Relaxed point defects in Ti4SnO10 (P-1)

Each is one defect in a periodic cell, named by the atoms that it adds and removes. Nearby atoms may have rearranged, and its site needn't be the most stable one. Unless it was free, the lattice is the bulk crystal's, which may come from another functional.

Nb in place of one Ti atom (NbO80Sn8Ti31, charge -1, atomic moments summing to 1.8 μB), relaxed in r2SCAN:
120
Lattice="-9.2789 -5.5246 0.0195 -9.2848 5.525 -0.012 0.0073 2.6227 -12.6154" pbc="T T T"
Ti -9.311 2.676 -12.61
Ti -4.598 2.669 -12.594
Ti -11.632 5.387 -12.605
O -12.974 1.05 -11.893
O -8.362 1.083 -11.878
O -3.706 1.062 -11.897
O -8.349 6.579 -11.921
O -7.907 -1.729 -11.794
O -12.538 3.822 -11.828
O -7.898 3.828 -11.825
O -3.236 3.828 -11.827
O -14.845 2.619 -10.896
O -10.212 2.627 -10.888
O -5.562 2.62 -10.893
O -0.929 2.613 -10.898
O -10.748 5.331 -10.854
O -6.098 5.333 -10.854
O -10.726 -0.189 -10.839
O -6.065 -0.193 -10.796
Ti -11.582 -1.763 -10.08
Sn -13.909 0.988 -10.059
Ti -11.618 3.76 -10.096
Ti -6.967 3.757 -10.116
Sn -9.272 6.509 -10.086
Ti -6.958 -1.808 -10.049
Sn -9.28 1.005 -10.041
Sn -4.604 1.01 -10.046
O -12.979 -0.655 -9.255
O -8.34 -0.648 -9.26
O -17.088 2.168 -9.28
O -12.448 2.179 -9.288
O -7.803 2.184 -9.29
O -3.149 2.191 -9.285
O -12.985 4.873 -9.264
O -8.349 4.868 -9.274
O -10.644 -1.853 -8.318
O -15.297 3.663 -8.325
O -10.658 3.668 -8.335
O -6.011 3.671 -8.339
O -10.194 6.436 -8.254
O -14.832 0.907 -8.232
O -10.2 0.91 -8.225
O -5.549 0.917 -8.231
Ti -6.893 2.112 -7.555
Ti -9.277 4.804 -7.556
Ti -13.901 -0.718 -7.533
Ti -9.255 -0.71 -7.536
Ti -4.632 -0.709 -7.529
Ti -16.176 2.074 -7.527
Ti -11.55 2.097 -7.542
Ti -2.243 2.097 -7.546
O -8.353 -2.206 -6.77
O -12.499 0.552 -6.802
O -7.858 0.558 -6.809
O -3.219 0.555 -6.809
O -13.004 3.321 -6.78
O -8.361 3.322 -6.784
O -3.714 3.321 -6.784
O -7.861 6.071 -6.819
O -10.693 -3.457 -5.787
O -14.836 -0.699 -5.824
O -10.194 -0.699 -5.828
O -5.559 -0.696 -5.826
O -15.339 2.066 -5.8
O -10.699 2.071 -5.806
O -6.058 2.077 -5.809
O -10.205 4.826 -5.844
Ti -9.284 -2.196 -5.068
Ti -16.304 0.512 -5.053
Ti -11.647 0.526 -5.066
Ti -2.392 0.524 -5.07
Ti -7.021 0.55 -5.081
Ti -13.943 3.333 -5.072
Ti -9.296 3.342 -5.074
Ti -4.641 3.344 -5.072
O -8.363 -3.819 -4.365
O -12.998 1.713 -4.382
O -8.366 1.716 -4.376
O -3.725 1.712 -4.374
O -12.539 -1.045 -4.273
O -7.9 -1.04 -4.282
O -3.269 -1.049 -4.278
O -7.907 4.477 -4.288
O -10.218 3.278 -3.353
O -5.569 3.28 -3.353
O -10.213 -2.25 -3.344
O -5.572 -2.255 -3.336
O -15.394 0.439 -3.317
O -10.75 0.443 -3.32
O -1.485 0.432 -3.33
O -6.109 0.454 -3.328
Sn -9.309 -3.912 -2.55
Ti -6.958 -1.094 -2.551
Sn -13.917 1.617 -2.565
Ti -11.58 -1.136 -2.511
Sn -9.288 1.635 -2.549
Sn -4.647 1.638 -2.542
Ti -11.614 4.386 -2.526
Ti -6.951 4.391 -2.511
O -12.45 -2.708 -1.753
O -7.848 -2.709 -1.799
O -12.471 2.812 -1.768
O -7.82 2.814 -1.772
O -17.635 0.003 -1.714
O -12.985 -0.004 -1.72
O -8.352 0.004 -1.712
O -3.705 0.009 -1.716
O -15.299 -1.205 -0.782
O -10.659 -1.198 -0.78
O -6.005 -1.173 -0.801
O -10.682 4.319 -0.8
O -10.207 -3.964 -0.698
O -14.835 1.54 -0.728
O -10.223 1.572 -0.714
O -5.569 1.569 -0.705
Ti -11.565 -2.761 -0.002
Nb -6.959 -2.759 0.009
Ti -13.886 -0.051 0.004
Ti -6.963 2.764 -0.006
Ti -9.319 5.482 -0.032

Nb in place of one Ti atom (NbO160Sn16Ti63, charge +1), relaxed in r2SCAN:
240
Lattice="9.2878 -11.0498 0.0277 13.9198 5.5245 -0.0213 -0.0133 8.4269 12.5839" pbc="T T T"
Ti 4.657 -5.517 0.014
Ti 9.258 -5.479 0.018
Ti 13.974 -5.479 0.036
Ti 18.57 -5.522 0.01
Ti 11.606 -2.757 0.004
Ti 9.272 -0.007 -0.005
Ti 13.927 0.003 -0.004
Ti 11.583 2.738 -0.005
Ti 6.954 2.762 -0.008
O 10.189 -7.069 0.741
O 14.848 -7.086 0.717
O 5.567 -1.568 0.715
O 10.209 -1.562 0.701
O 14.853 -1.561 0.698
O 19.497 -1.557 0.695
O 10.207 3.963 0.684
O 14.844 3.961 0.68
O 10.68 -9.861 0.823
O 6.046 -4.316 0.791
O 10.675 -4.32 0.793
O 15.326 -4.319 0.794
O 19.968 -4.317 0.785
O 6.035 1.199 0.778
O 10.677 1.203 0.776
O 15.322 1.206 0.775
O 8.353 -5.518 1.727
O 13 -5.531 1.725
O 17.645 -5.524 1.724
O 3.71 0.005 1.709
O 8.353 -0.003 1.714
O 12.997 -0.004 1.71
O 17.643 0.002 1.706
O 7.802 2.706 1.749
O 12.445 2.702 1.745
O 17.087 2.71 1.745
O 12.991 5.518 1.691
O 12.477 -8.343 1.812
O 7.811 -2.817 1.76
O 12.451 -2.821 1.762
O 17.098 -2.814 1.76
O 21.736 -2.815 1.758
Ti 6.938 -4.387 2.545
Ti 11.593 -4.403 2.532
Ti 16.26 -4.39 2.547
Ti 20.879 -4.399 2.512
Sn 9.29 -1.64 2.539
Sn 13.932 -1.642 2.534
Sn 18.58 -1.634 2.533
Ti 6.946 1.122 2.513
Ti 11.596 1.116 2.52
Ti 16.237 1.12 2.508
Sn 9.286 3.885 2.521
Sn 13.927 3.881 2.515
Sn 9.269 -7.148 2.579
Sn 13.958 -7.145 2.57
Sn 4.629 -1.628 2.556
Ti 2.316 1.081 2.59
O 10.753 -5.968 3.328
O 15.415 -5.959 3.331
O 5.56 -3.274 3.348
O 10.208 -3.282 3.347
O 14.854 -3.282 3.343
O 19.497 -3.278 3.343
O 6.106 -0.443 3.312
O 10.755 -0.446 3.311
O 15.396 -0.444 3.305
O 20.039 -0.438 3.309
O 5.569 2.247 3.34
O 10.205 2.242 3.328
O 14.848 2.244 3.33
O 0.925 2.251 3.333
O 10.752 5.085 3.289
O 15.388 5.075 3.301
O 12.535 6.578 4.243
O 7.892 -4.469 4.283
O 12.536 -4.474 4.277
O 17.186 -4.465 4.281
O 3.249 1.049 4.274
O 7.89 1.049 4.265
O 12.532 1.052 4.265
O 17.173 1.051 4.262
O 13.005 3.816 4.343
O 8.364 -1.71 4.365
O 13.009 -1.71 4.363
O 17.65 -1.707 4.358
O 22.281 -1.708 4.378
O 3.728 3.819 4.357
O 8.367 3.816 4.351
O 17.635 3.815 4.358
Ti 16.301 -0.545 5.048
Ti 9.283 2.174 5.049
Ti 13.924 2.178 5.049
Ti 11.668 5 5.017
Ti 13.929 7.709 5.044
Ti 11.669 -6.065 5.073
Ti 9.293 -3.344 5.075
Ti 13.932 -3.347 5.07
Ti 18.589 -3.327 5.073
Ti 7.02 -0.544 5.051
Ti 11.665 -0.549 5.058
Ti 20.939 -0.527 5.067
Ti 4.666 2.196 5.075
Ti 18.554 2.179 5.061
Ti 7.036 4.991 5.054
Ti 16.295 4.969 5.088
O 10.191 -4.83 5.84
O 14.836 -4.831 5.836
O 6.055 -2.073 5.801
O 10.703 -2.074 5.803
O 15.345 -2.075 5.796
O 19.981 -2.066 5.806
O 5.549 0.696 5.826
O 10.187 0.693 5.821
O 14.828 0.694 5.82
O 19.466 0.696 5.821
O 1.419 3.454 5.792
O 6.063 3.456 5.792
O 10.701 3.457 5.776
O 15.334 3.454 5.797
O 10.192 6.225 5.804
O 14.827 6.222 5.809
O 8.364 -3.318 6.784
O 13.009 -3.319 6.78
O 7.85 -0.555 6.801
O 12.493 -0.552 6.802
O 17.136 -0.556 6.794
O 21.772 -0.548 6.804
O 3.724 2.207 6.772
O 8.363 2.205 6.766
O 13.002 2.205 6.764
O 17.637 2.202 6.768
O 3.21 4.974 6.79
O 7.858 4.974 6.791
O 12.494 4.973 6.775
O 17.129 4.969 6.795
O 8.364 7.731 6.752
O 13.001 7.733 6.751
Ti 6.877 -2.091 7.539
Ti 11.532 -2.082 7.549
Ti 16.178 -2.095 7.534
Ti 4.631 0.726 7.542
Ti 9.243 0.703 7.517
Ti 13.901 0.717 7.526
Ti 18.527 0.705 7.529
Ti 6.894 3.446 7.541
Ti 2.248 3.451 7.535
Ti 11.532 3.458 7.485
Ti 4.621 6.243 7.517
Ti 9.275 6.248 7.513
Ti 13.903 6.253 7.525
Ti 11.526 8.971 7.525
Ti 9.269 -4.802 7.552
Ti 16.159 3.428 7.554
O 5.545 -0.916 8.242
O 10.182 -0.918 8.236
O 14.837 -0.915 8.222
O 19.466 -0.917 8.242
O 0.903 4.612 8.23
O 5.549 4.611 8.229
O 10.194 4.612 8.214
O 14.824 4.611 8.229
O 10.663 -3.674 8.344
O 15.295 1.847 8.329
O 19.932 1.841 8.318
O 6.022 1.853 8.327
O 10.662 1.851 8.321
O 6.019 7.371 8.31
O 10.659 7.375 8.31
O 15.299 7.375 8.308
O 3.703 6.185 9.245
O 8.351 6.175 9.245
O 12.983 6.182 9.243
O 17.628 6.184 9.243
O 7.783 -2.191 9.29
O 12.446 -2.179 9.293
O 8.341 0.655 9.253
O 12.986 0.65 9.26
O 17.622 0.654 9.257
O 22.266 0.657 9.256
O 3.157 3.347 9.282
O 7.806 3.345 9.282
O 17.079 3.342 9.281
O 12.442 3.351 9.27
O 7.79 8.865 9.263
O 12.436 8.87 9.267
Sn 13.931 -0.999 10.042
Ti 11.598 1.818 10.002
Sn 9.284 4.53 10.038
Ti 6.97 7.29 10.049
Sn 9.25 10.058 10.04
Sn 13.901 10.068 10.038
Sn 9.238 -1.003 10.05
Ti 6.964 1.781 10.081
Ti 16.243 1.778 10.088
Ti 20.857 1.762 10.051
Sn 4.62 4.543 10.054
Sn 13.904 4.545 10.057
Sn 18.546 4.54 10.05
Ti 2.317 7.307 10.064
Ti 11.599 7.307 10.066
Ti 16.239 7.308 10.053
O 6.109 0.196 10.844
O 10.721 0.194 10.808
O 15.384 0.192 10.842
O 1.462 5.724 10.832
O 6.101 5.719 10.834
O 10.746 5.717 10.827
O 15.387 5.723 10.827
O 10.732 11.238 10.813
O 10.198 -2.616 10.895
O 5.558 2.906 10.878
O 10.204 2.897 10.884
O 14.84 2.908 10.881
O 19.475 2.899 10.875
O 5.559 8.421 10.865
O 10.189 8.424 10.865
O 14.836 8.43 10.862
O 7.877 1.704 11.815
O 12.519 1.71 11.8
O 17.152 1.694 11.815
O 3.237 7.222 11.801
O 7.867 7.217 11.801
O 12.511 7.221 11.798
O 17.156 7.223 11.796
O 12.504 12.745 11.777
O 8.35 -1.062 11.904
O 13.011 -1.08 11.88
O 3.703 4.463 11.893
O 8.347 4.469 11.878
O 12.987 4.464 11.892
O 17.626 4.463 11.888
O 8.335 9.983 11.878
O 12.98 9.987 11.874
Ti 13.857 13.906 12.537
Ti 6.959 0.145 12.6
Nb 11.593 0.138 12.601
Ti 2.309 5.663 12.589
Ti 6.953 5.665 12.587
Ti 16.249 5.689 12.578
Ti 4.662 8.382 12.578

F in place of one O atom (FO79Sn8Ti32, charge +1), loosely relaxed in r2SCAN:
120
Lattice="-9.2789 -5.5246 0.0195 -9.2848 5.525 -0.012 0.0073 2.6227 -12.6154" pbc="T T T"
Ti -6.969 -0.148 -12.597
Ti -13.965 2.643 -12.562
Ti -9.274 2.65 -12.608
Ti -11.607 5.383 -12.616
Ti -9.273 8.138 -12.621
O -12.974 1.068 -11.927
O -8.337 1.067 -11.928
O -3.701 1.064 -11.916
O -8.335 6.587 -11.921
O -7.876 -1.694 -11.806
O -12.528 3.834 -11.827
O -7.879 3.828 -11.838
O -3.234 3.826 -11.83
O -10.736 -0.201 -10.852
O -14.843 2.604 -10.885
O -10.204 2.618 -10.908
O -5.56 2.611 -10.907
O -0.911 2.609 -10.897
O -10.743 5.322 -10.864
O -6.094 5.315 -10.869
O -6.103 -0.205 -10.845
Ti -11.611 -1.801 -10.119
Sn -13.87 0.954 -10.096
Sn -9.255 0.988 -10.106
Sn -4.621 0.982 -10.082
Ti -11.611 3.747 -10.096
Ti -6.955 3.744 -10.094
Sn -9.259 6.498 -10.091
Ti -6.995 -1.754 -10.041
O -12.967 -0.673 -9.259
O -8.352 -0.653 -9.251
O -17.084 2.177 -9.276
O -12.443 2.176 -9.297
O -7.806 2.173 -9.302
O -3.153 2.174 -9.303
O -12.991 4.865 -9.269
O -8.338 4.86 -9.278
O -6.012 3.661 -8.35
O -10.64 -1.852 -8.308
O -6.022 -1.857 -8.313
O -14.801 0.888 -8.269
O -10.204 0.917 -8.264
O -5.551 0.907 -8.25
O -10.665 3.669 -8.341
O -10.185 6.425 -8.264
Ti -9.402 -0.578 -7.557
Ti -16.088 2.004 -7.595
Ti -2.232 2.078 -7.561
Ti -9.275 4.797 -7.558
Ti -13.871 -0.768 -7.537
Ti -4.652 -0.676 -7.542
Ti -6.915 2.088 -7.542
Ti -11.636 2.166 -7.497
F -8.331 -2.227 -6.783
O -7.868 0.538 -6.808
O -12.494 0.551 -6.808
O -3.206 0.553 -6.806
O -13.008 3.322 -6.786
O -8.36 3.314 -6.789
O -3.712 3.302 -6.784
O -7.849 6.082 -6.827
O -10.672 -3.448 -5.799
O -14.825 -0.7 -5.836
O -10.179 -0.712 -5.829
O -5.551 -0.693 -5.827
O -15.34 2.074 -5.819
O -10.701 2.068 -5.818
O -6.064 2.064 -5.817
O -10.189 4.83 -5.848
Ti -7.04 0.537 -5.062
Ti -2.383 0.536 -5.061
Ti -16.3 0.552 -5.064
Ti -4.662 3.346 -5.067
Ti -9.284 3.353 -5.07
Ti -11.68 0.554 -5.048
Ti -13.953 3.368 -5.04
Ti -9.364 -2.18 -4.945
O -8.364 -3.803 -4.358
O -13.009 1.716 -4.366
O -8.368 1.712 -4.373
O -3.718 1.711 -4.377
O -7.902 -1.061 -4.29
O -12.537 -1.049 -4.268
O -3.253 -1.047 -4.276
O -7.896 4.477 -4.288
O -10.213 3.278 -3.356
O -5.568 3.271 -3.355
O -10.209 -2.257 -3.323
O -5.572 -2.248 -3.343
O -15.392 0.441 -3.317
O -10.751 0.436 -3.32
O -6.116 0.433 -3.32
O -1.463 0.44 -3.32
Sn -4.643 1.627 -2.551
Sn -9.273 -3.915 -2.511
Ti -11.658 -1.076 -2.477
Ti -6.967 -1.112 -2.502
Sn -13.938 1.642 -2.536
Sn -9.292 1.639 -2.546
Ti -11.585 4.4 -2.517
Ti -6.95 4.397 -2.534
O -12.447 -2.705 -1.758
O -7.809 -2.714 -1.753
O -12.453 2.819 -1.767
O -7.809 2.814 -1.769
O -17.624 -0.011 -1.699
O -12.999 0.011 -1.713
O -8.357 0 -1.725
O -3.707 0 -1.717
O -15.314 -1.208 -0.781
O -10.677 -1.208 -0.788
O -6.035 -1.209 -0.793
O -10.675 4.313 -0.796
O -10.204 -3.977 -0.687
O -14.856 1.557 -0.704
O -10.215 1.554 -0.712
O -5.566 1.555 -0.713
Ti -11.582 -2.749 -0.004
Ti -4.656 -0.007 -0.011
Ti -6.956 2.76 -0.015

One interstitial F atom (FO80Sn8Ti32, charge -1), loosely relaxed in r2SCAN:
121
Lattice="-9.2789 -5.5246 0.0195 -9.2848 5.525 -0.012 0.0073 2.6227 -12.6154" pbc="T T T"
Ti -9.274 -2.875 -12.588
Ti -11.645 -0.18 -12.583
Ti -13.845 2.685 -12.586
Ti -9.237 2.669 -12.553
O -7.9 -1.696 -11.863
O -8.355 1.046 -11.916
O -12.996 1.057 -11.902
O -3.707 1.059 -11.89
O -8.327 6.596 -11.923
O -12.539 3.832 -11.834
O -7.891 3.802 -11.815
O -3.246 3.828 -11.841
O -14.878 2.585 -10.964
O -10.749 -0.207 -10.858
O -6.109 -0.202 -10.882
O -10.208 2.609 -10.894
O -5.571 2.599 -10.889
O -0.915 2.615 -10.906
O -6.114 5.316 -10.855
O -10.733 5.324 -10.845
Ti -11.643 -1.788 -10.1
Ti -6.991 -1.815 -10.105
Sn -13.935 0.999 -10.063
Sn -9.278 0.964 -10.077
Sn -4.638 0.957 -10.057
Ti -6.964 3.73 -10.123
Sn -9.236 6.514 -10.094
Ti -11.553 3.794 -9.989
O -13.014 -0.655 -9.269
O -8.339 -0.664 -9.259
O -17.055 2.181 -9.279
O -12.442 2.169 -9.31
O -7.817 2.167 -9.294
O -3.177 2.185 -9.316
O -8.357 4.85 -9.273
O -12.98 4.868 -9.257
O -15.214 3.634 -8.538
O -10.674 -1.818 -8.371
O -10.677 3.667 -8.337
O -6.035 3.657 -8.344
O -10.135 6.479 -8.269
O -14.839 0.935 -8.22
O -10.204 0.901 -8.247
O -5.581 0.876 -8.222
Ti -11.608 2.047 -7.563
Ti -2.202 2.125 -7.586
Ti -13.944 -0.727 -7.542
Ti -9.282 -0.696 -7.521
Ti -4.614 -0.646 -7.456
Ti -6.941 2.106 -7.536
Ti -16.061 2.271 -7.483
Ti -9.19 4.881 -7.526
O -3.094 0.551 -7.032
O -8.454 -2.275 -6.816
O -12.503 0.528 -6.798
O -7.884 0.557 -6.794
O -13.049 3.242 -6.838
O -8.38 3.331 -6.765
O -3.73 3.313 -6.8
O -7.863 6.077 -6.829
F -6.226 -1.436 -6.3
O -10.257 4.838 -5.86
O -14.867 -0.753 -5.84
O -10.216 -0.707 -5.836
O -15.26 1.886 -5.766
O -10.713 2.079 -5.809
O -6.075 2.057 -5.816
O -1.488 2.057 -5.81
O -4.606 -0.266 -5.53
Ti -9.444 -2.319 -5.132
Ti -2.703 0.34 -5.127
Ti -16.336 0.479 -5.088
Ti -13.95 3.338 -5.091
Ti -4.617 3.348 -5.072
Ti -9.448 3.35 -5.099
Ti -11.69 0.498 -5.028
Ti -7.093 0.63 -5.011
O -8.386 -3.826 -4.379
O -13.006 1.715 -4.375
O -8.386 1.715 -4.359
O -12.558 -1.03 -4.289
O -7.906 -1.031 -4.281
O -3.692 1.753 -4.332
O -7.912 4.454 -4.283
O -12.386 4.224 -4.184
O -10.23 -2.253 -3.351
O -5.587 -2.241 -3.382
O -1.54 0.419 -3.353
O -5.583 3.266 -3.367
O -15.408 0.426 -3.31
O -10.747 0.438 -3.313
O -6.141 0.446 -3.321
O -10.148 3.272 -3.307
Sn -9.337 -3.92 -2.562
Ti -7.073 -1.163 -2.622
Sn -13.945 1.643 -2.559
Ti -6.989 4.404 -2.584
Sn -9.29 1.628 -2.506
Sn -4.674 1.641 -2.528
Ti -11.541 4.433 -2.482
Ti -11.556 -1.119 -2.425
O -7.838 -2.725 -1.786
O -7.799 2.796 -1.755
O -12.475 -2.7 -1.74
O -17.671 -0.018 -1.736
O -12.996 0.01 -1.73
O -8.359 -0.015 -1.712
O -3.729 -0.005 -1.719
O -12.467 2.805 -1.734
O -15.314 -1.223 -0.803
O -10.687 -1.218 -0.787
O -6.036 -1.233 -0.776
O -10.67 4.284 -0.755
O -10.241 -3.993 -0.716
O -14.868 1.548 -0.727
O -10.222 1.539 -0.687
O -5.579 1.541 -0.689
Ti -6.965 -2.763 -0.005
Ti -4.723 -0.084 -0.047
Ti -11.625 2.757 -0.003
Ti -6.903 2.859 -0.039
